Relaxed crystal structures

Hf3O4 (P-6m2), relaxed in r2SCAN:
{"group": "P-6m2", "cell": {"a": 3.352, "c": 11.321}, "sites": [["Hf", "1a", 0, 0, 0], ["Hf", "2h", "1/3", "2/3", 0.2643], ["O", "2g", 0, 0, 0.1867], ["O", "2i", "2/3", "1/3", 0.3413]]}

Hf3O4 (I-4m2), relaxed in r2SCAN:
{"group": "I-4m2", "cell": {"a": 3.058, "c": 17.829}, "sites": [["Hf", "2a", 0, 0, 0], ["Hf", "4e", 0, 0, 0.328], ["O", "2b", 0, 0, 0.5], ["O", "4e", 0, 0, 0.1234], ["O", "2c", 0, 0.5, 0.25]]}

Hf2O3 (P-4m2), no spin, relaxed in r2SCAN:
{"group": "P-4m2", "cell": {"a": 3.129, "c": 5.605}, "sites": [["Hf", "2g", 0, 0.5, 0.2566], ["O", "2g", 0, 0.5, 0.8653], ["O", "1c", 0.5, 0.5, 0.5]]}

Hf3O4 (C2/c), relaxed in r2SCAN:
{"group": "C2/c", "cell": {"a": 68.7, "b": 5.172, "c": 5.232, "beta": 95.45}, "sites": [["Hf", "4e", 0, 0.3119, 0.25], ["Hf", "8f", 0.0218, 0.8064, 0.2769], ["Hf", "8f", 0.0485, 0.2564, 0.3111], ["Hf", "8f", 0.0844, 0.2748, 0.8608], ["Hf", "8f", 0.1185, 0.214, 0.4113], ["Hf", "8f", 0.1594, 0.2894, 0.7895], ["Hf", "8f", 0.1926, 0.2095, 0.3437], ["Hf", "8f", 0.2334, 0.2908, 0.7228], ["O", "8f", 0.0675, 0.5036, 0.0813], ["O", "8f", 0.0984, 0.0041, 0.1215], ["O", "8f", 0.1049, 0.4966, 0.1478], ["O", "8f", 0.1336, 0.9119, 0.2658], ["O", "8f", 0.1442, 0.5876, 0.9339], ["O", "8f", 0.1722, 0.0075, 0.0507], ["O", "8f", 0.1798, 0.4918, 0.0821], ["O", "8f", 0.2075, 0.9087, 0.2014], ["O", "8f", 0.2184, 0.5912, 0.8652], ["O", "8f", 0.2462, 0.0081, 0.9844]]}

Hf3O4 (P2/m), relaxed in r2SCAN:
{"group": "P2/m", "cell": {"a": 68.376, "b": 3.215, "c": 4.886, "beta": 91.95}, "sites": [["Hf", "1a", 0, 0, 0], ["Hf", "2n", 0.0352, 0.5, 0.5167], ["Hf", "2m", 0.0704, 0, 0.0335], ["Hf", "2n", 0.1056, 0.5, 0.5502], ["Hf", "2m", 0.1407, 0, 0.067], ["Hf", "2n", 0.1759, 0.5, 0.5838], ["Hf", "2m", 0.2111, 0, 0.1004], ["Hf", "2n", 0.2463, 0.5, 0.6174], ["Hf", "2m", 0.2815, 0, 0.1333], ["Hf", "2n", 0.3167, 0.5, 0.6524], ["Hf", "2m", 0.3519, 0, 0.1631], ["Hf", "2n", 0.3873, 0.5, 0.7189], ["Hf", "2m", 0.4053, 0, 0.2146], ["Hf", "2m", 0.431, 0, 0.7178], ["Hf", "2n", 0.4458, 0.5, 0.2198], ["Hf", "2n", 0.4725, 0.5, 0.7378], ["Hf", "2m", 0.4866, 0, 0.2443], ["O", "2n", 0.0138, 0.5, 0.8133], ["O", "2m", 0.0213, 0, 0.3169], ["O", "2m", 0.049, 0, 0.7166], ["O", "2n", 0.0565, 0.5, 0.2202], ["O", "2n", 0.0842, 0.5, 0.8468], ["O", "2m", 0.0917, 0, 0.3504], ["O", "2m", 0.1194, 0, 0.7501], ["O", "2n", 0.1269, 0.5, 0.2537], ["O", "2n", 0.1546, 0.5, 0.8803], ["O", "2m", 0.1621, 0, 0.3838], ["O", "2m", 0.1898, 0, 0.7838], ["O", "2n", 0.1973, 0.5, 0.2875], ["O", "2n", 0.2249, 0.5, 0.9132], ["O", "2m", 0.2325, 0, 0.4165], ["O", "2m", 0.26, 0, 0.8189], ["O", "2n", 0.2678, 0.5, 0.3232], ["O", "2n", 0.2949, 0.5, 0.9421], ["O", "2m", 0.3034, 0, 0.4449], ["O", "2m", 0.3295, 0, 0.8637], ["O", "2n", 0.3394, 0.5, 0.3711], ["O", "2n", 0.3628, 0.5, 0.9446], ["O", "2m", 0.3772, 0, 0.4355]]}

Hf3O4 (Imm2), relaxed in r2SCAN:
{"group": "Imm2", "cell": {"a": 121.484, "b": 3.203, "c": 5.049}, "sites": [["Hf", "2a", 0, 0, 0], ["Hf", "4c", 0.0372, 0, 0.4957], ["Hf", "4c", 0.0746, 0, -0.0029], ["Hf", "4c", 0.1123, 0, 0.4893], ["Hf", "4c", 0.4877, 0, 0.0031], ["Hf", "4c", 0.4751, 0, 0.4997], ["Hf", "4c", 0.4503, 0, 0.4997], ["Hf", "4c", 0.4378, 0, -0.0002], ["Hf", "4c", 0.4129, 0, 0.0003], ["Hf", "4c", 0.4006, 0, 0.5002], ["Hf", "4c", 0.376, 0, 0.4907], ["Hf", "4c", 0.1434, 0, 0.5139], ["Hf", "4c", 0.1822, 0, 0.508], ["Hf", "4c", 0.221, 0, 0.5071], ["Hf", "4c", 0.2597, 0, 0.507], ["Hf", "4c", 0.2984, 0, 0.5068], ["Hf", "4c", 0.3372, 0, 0.5048], ["O", "4c", 0.0154, 0, 0.7986], ["O", "4c", 0.0217, 0, 0.2974], ["O", "4c", 0.0373, 0, 0.9107], ["O", "4c", 0.0525, 0, 0.2965], ["O", "4c", 0.0593, 0, 0.7964], ["O", "4c", 0.0746, 0, 0.4118], ["O", "4c", 0.0899, 0, 0.7971], ["O", "4c", 0.0968, 0, 0.2984], ["O", "4c", 0.1122, 0, 0.9182], ["O", "4c", 0.1291, 0, 0.2496], ["O", "4c", 0.1558, 0, 0.801], ["O", "4c", 0.1703, 0, 0.2028], ["O", "4c", 0.1938, 0, 0.8165], ["O", "4c", 0.2094, 0, 0.1964], ["O", "4c", 0.2325, 0, 0.8184], ["O", "4c", 0.2482, 0, 0.1955], ["O", "4c", 0.2712, 0, 0.8182], ["O", "4c", 0.2869, 0, 0.196], ["O", "4c", 0.3101, 0, 0.8155], ["O", "4c", 0.3253, 0, 0.2014], ["O", "4c", 0.3497, 0, 0.801], ["O", "4c", 0.3623, 0, 0.2433]]}

HfO (P-62m), no spin, relaxed in r2SCAN:
{"group": "P-62m", "cell": {"a": 5.209, "c": 3.176}, "sites": [["Hf", "1a", 0, 0, 0], ["Hf", "2d", "1/3", "2/3", 0.5], ["O", "3f", 0.4073, 0, 0]]}

Hf3O4 (Cmc21), relaxed in r2SCAN:
{"group": "Cmc2_1", "cell": {"a": 3.213, "b": 122.049, "c": 4.919}, "sites": [["Hf", "4a", 0, 0.0074, 0.0087], ["Hf", "4a", 0, 0.4842, 0], ["Hf", "4a", 0, 0.4695, 0.5164], ["Hf", "4a", 0, 0.0391, 0.5087], ["Hf", "4a", 0, 0.0536, 0.0149], ["Hf", "4a", 0, 0.4365, 0.0284], ["Hf", "4a", 0, 0.0833, 0.9882], ["Hf", "4a", 0, 0.1225, 0.9923], ["Hf", "4a", 0, 0.1617, 0.9929], ["Hf", "4a", 0, 0.201, 0.993], ["Hf", "4a", 0, 0.2402, 0.993], ["Hf", "4a", 0, 0.2794, 0.993], ["Hf", "4a", 0, 0.3186, 0.993], ["Hf", "4a", 0, 0.3579, 0.9932], ["Hf", "4a", 0, 0.3971, 0.9946], ["O", "4a", 0, 0.0232, 0.7583], ["O", "4a", 0, 0.0691, 0.2476], ["O", "4a", 0, 0.0958, 0.6993], ["O", "4a", 0, 0.1344, 0.687], ["O", "4a", 0, 0.1736, 0.6853], ["O", "4a", 0, 0.2128, 0.6851], ["O", "4a", 0, 0.252, 0.6851], ["O", "4a", 0, 0.2913, 0.6851], ["O", "4a", 0, 0.3305, 0.6854], ["O", "4a", 0, 0.3698, 0.6877], ["O", "4a", 0, 0.4098, 0.7028], ["O", "4a", 0, 0.1104, 0.2944], ["O", "4a", 0, 0.1499, 0.3], ["O", "4a", 0, 0.1891, 0.3007], ["O", "4a", 0, 0.2283, 0.3008], ["O", "4a", 0, 0.2676, 0.3008], ["O", "4a", 0, 0.3068, 0.3008], ["O", "4a", 0, 0.346, 0.3003], ["O", "4a", 0, 0.385, 0.2958], ["O", "4a", 0, 0.4228, 0.2665]]}

Hf3O4 (P-1), relaxed in r2SCAN:
{"group": "P-1", "cell": {"a": 5.154, "b": 5.181, "c": 34.724, "alpha": 85.63, "beta": 88.59, "gamma": 90.11}, "sites": [["Hf", "2i", 0.2346, 0.0257, 0.0313], ["Hf", "2i", 0.6663, 0.5191, 0.044], ["Hf", "2i", 0.135, 0.4037, 0.1065], ["Hf", "2i", 0.5668, 0.8974, 0.1192], ["Hf", "2i", 0.0362, 0.9486, 0.1817], ["Hf", "2i", 0.4678, 0.4417, 0.1944], ["Hf", "2i", 0.9364, 0.3253, 0.2569], ["Hf", "2i", 0.3706, 0.8217, 0.2692], ["Hf", "2i", 0.8425, 0.8662, 0.3325], ["Hf", "2i", 0.293, 0.3525, 0.3419], ["Hf", "2i", 0.8038, 0.2571, 0.4025], ["Hf", "2i", 0.1992, 0.821, 0.4081], ["Hf", "2i", 0.3329, 0.2702, 0.4551], ["Hf", "2i", 0.682, 0.7766, 0.4556], ["Hf", "2i", 0.8266, 0.2525, 0.4982], ["O", "2i", 0.5467, 0.2557, 0.0032], ["O", "2i", 0.8992, 0.8218, 0.0236], ["O", "2i", 1.0015, 0.3076, 0.0516], ["O", "2i", 0.3545, 0.7203, 0.0719], ["O", "2i", 0.4471, 0.2022, 0.0784], ["O", "2i", 0.7994, 0.6148, 0.0989], ["O", "2i", 0.903, 0.0999, 0.1268], ["O", "2i", 0.2551, 0.6677, 0.147], ["O", "2i", 0.3485, 0.1794, 0.1536], ["O", "2i", 0.6988, 0.747, 0.1744], ["O", "2i", 0.8057, 0.2346, 0.2016], ["O", "2i", 0.158, 0.6435, 0.2219], ["O", "2i", 0.2497, 0.1243, 0.2289], ["O", "2i", 0.5978, 0.5308, 0.2504], ["O", "2i", 0.7113, 0.0164, 0.2762], ["O", "2i", 0.0636, 0.5872, 0.2963], ["O", "2i", 0.1571, 0.0973, 0.3042], ["O", "2i", 0.4952, 0.6907, 0.3274], ["O", "2i", 0.6497, 0.1947, 0.3483], ["O", "2i", 0.0196, 0.5767, 0.3697]]}

Hf3O4 (P21), relaxed in r2SCAN:
{"group": "P2_1", "cell": {"a": 5.211, "b": 5.176, "c": 33.619, "beta": 92.34}, "sites": [["Hf", "2a", 0.219, 0.5423, 0.0066], ["Hf", "2a", 0.7119, 0.4589, 0.0706], ["Hf", "2a", 0.1498, 0.959, 0.0839], ["Hf", "2a", 0.6428, 0.0423, 0.1479], ["Hf", "2a", 0.0806, 0.542, 0.1611], ["Hf", "2a", 0.5734, 0.4577, 0.2252], ["Hf", "2a", 0.0128, 0.96, 0.2381], ["Hf", "2a", 0.5088, 0.0392, 0.303], ["Hf", "2a", 0.9678, 0.5251, 0.3127], ["Hf", "2a", 0.5042, 0.4666, 0.3752], ["Hf", "2a", 0.9002, 0.0122, 0.3804], ["Hf", "2a", 0.0571, 0.5145, 0.4286], ["Hf", "2a", 0.4042, -0.0052, 0.429], ["Hf", "2a", 0.5674, 0.4959, 0.4747], ["Hf", "2a", 0.9188, 0.0124, 0.4756], ["O", "2a", 0.5555, 0.3331, 0.0145], ["O", "2a", 0.9196, 0.7571, 0.0352], ["O", "2a", 0.0113, 0.2438, 0.042], ["O", "2a", 0.3752, 0.6679, 0.0629], ["O", "2a", 0.4867, 0.1674, 0.0917], ["O", "2a", 0.8508, 0.7445, 0.1123], ["O", "2a", 0.9424, 0.2581, 0.1192], ["O", "2a", 0.305, 0.8348, 0.1404], ["O", "2a", 0.419, 0.3361, 0.1687], ["O", "2a", 0.7833, 0.7568, 0.189], ["O", "2a", 0.874, 0.2425, 0.1966], ["O", "2a", 0.2343, 0.662, 0.2186], ["O", "2a", 0.3538, 0.1617, 0.2457], ["O", "2a", 0.7198, 0.7403, 0.2651], ["O", "2a", 0.8113, 0.2527, 0.2741], ["O", "2a", 0.161, 0.86, 0.2981], ["O", "2a", 0.3272, 0.3778, 0.3198], ["O", "2a", 0.7037, 0.7638, 0.3396], ["O", "2a", 0.7307, 0.2561, 0.4248], ["O", "2a", 0.2432, 0.753, 0.4762]]}

Hf3O4 (P21), relaxed in r2SCAN:
{"group": "P2_1", "cell": {"a": 5.095, "b": 5.223, "c": 34.522, "beta": 91.96}, "sites": [["Hf", "2a", 0.218, 0.542, 0.0063], ["Hf", "2a", 0.7157, 0.4578, 0.0692], ["Hf", "2a", 0.1517, 0.9578, 0.0817], ["Hf", "2a", 0.6496, 0.0418, 0.1446], ["Hf", "2a", 0.0851, 0.5418, 0.1571], ["Hf", "2a", 0.5829, 0.4583, 0.2199], ["Hf", "2a", 0.0186, 0.959, 0.2327], ["Hf", "2a", 0.5154, 0.0456, 0.2959], ["Hf", "2a", 0.9532, 0.536, 0.3069], ["Hf", "2a", 0.468, 0.473, 0.3714], ["Hf", "2a", 0.908, 0.9772, 0.3783], ["Hf", "2a", -0.002, 0.4649, 0.4288], ["Hf", "2a", 0.4683, 1.0773, 0.4343], ["Hf", "2a", 0.4997, 0.5799, 0.4735], ["Hf", "2a", 0.9917, 0.936, 0.4794], ["O", "2a", 0.5605, 0.3386, 0.0135], ["O", "2a", 0.9171, 0.7584, 0.0346], ["O", "2a", 0.0166, 0.2412, 0.0408], ["O", "2a", 0.3731, 0.6612, 0.0619], ["O", "2a", 0.4942, 0.1611, 0.089], ["O", "2a", 0.8508, 0.7417, 0.11], ["O", "2a", 0.9503, 0.259, 0.1162], ["O", "2a", 0.3065, 0.8389, 0.1375], ["O", "2a", 0.4278, 0.339, 0.1644], ["O", "2a", 0.7845, 0.7576, 0.1852], ["O", "2a", 0.8844, 0.2395, 0.1914], ["O", "2a", 0.2387, 0.6595, 0.2133], ["O", "2a", 0.362, 0.1597, 0.24], ["O", "2a", 0.7199, 0.7422, 0.2603], ["O", "2a", 0.8187, 0.2607, 0.2661], ["O", "2a", 0.1709, 0.8469, 0.2904], ["O", "2a", 0.3008, 0.3479, 0.3153], ["O", "2a", 0.6646, 0.7587, 0.3347], ["O", "2a", 0.7639, 0.2483, 0.34], ["O", "2a", 0.0877, 0.6214, 0.3699]]}

Hf3O4 (P21/m), relaxed in r2SCAN:
{"group": "P2_1/m", "cell": {"a": 5.939, "b": 3.342, "c": 27.593, "beta": 96.09}, "sites": [["Hf", "2e", 0.0575, 0.25, 0.4252], ["Hf", "2e", 0.2034, 0.25, 0.8], ["Hf", "2e", 0.2592, 0.25, 0.0136], ["Hf", "2e", 0.3646, 0.25, 0.2038], ["Hf", "2e", 0.4148, 0.25, 0.551], ["Hf", "2e", 0.597, 0.25, 0.106], ["Hf", "2e", 0.6933, 0.25, 0.2975], ["Hf", "2e", 0.7812, 0.25, 0.6767], ["Hf", "2e", 0.8334, 0.25, 0.8894], ["O", "2e", 0.0146, 0.25, 0.3484], ["O", "2e", 0.047, 0.25, 0.542], ["O", "2e", 0.084, 0.25, 0.7253], ["O", "2e", 0.1843, 0.25, 0.882], ["O", "2e", 0.311, 0.25, 0.282], ["O", "2e", 0.3631, 0.25, 0.4749], ["O", "2e", 0.4247, 0.25, 0.6684], ["O", "2e", 0.6347, 0.25, 0.0277], ["O", "2e", 0.6895, 0.25, 0.4161], ["O", "2e", 0.7236, 0.25, 0.6002], ["O", "2e", 0.8532, 0.25, 0.8076], ["O", "2e", 0.9509, 0.25, 0.9642]]}

HfO (C2/m), no spin, relaxed in r2SCAN:
{"group": "C2/m", "cell": {"a": 17.183, "b": 3.271, "c": 6.038, "beta": 97.65}, "sites": [["Hf", "4i", 0.7719, 0, 0.7599], ["Hf", "4i", 0.9205, 0, 0.1059], ["Hf", "4i", 0.4286, 0, 0.679], ["O", "4i", 0.7951, 0, 0.137], ["O", "4i", 0.3079, 0, 0.5531], ["O", "4i", 0.4398, 0, 0.3311]]}
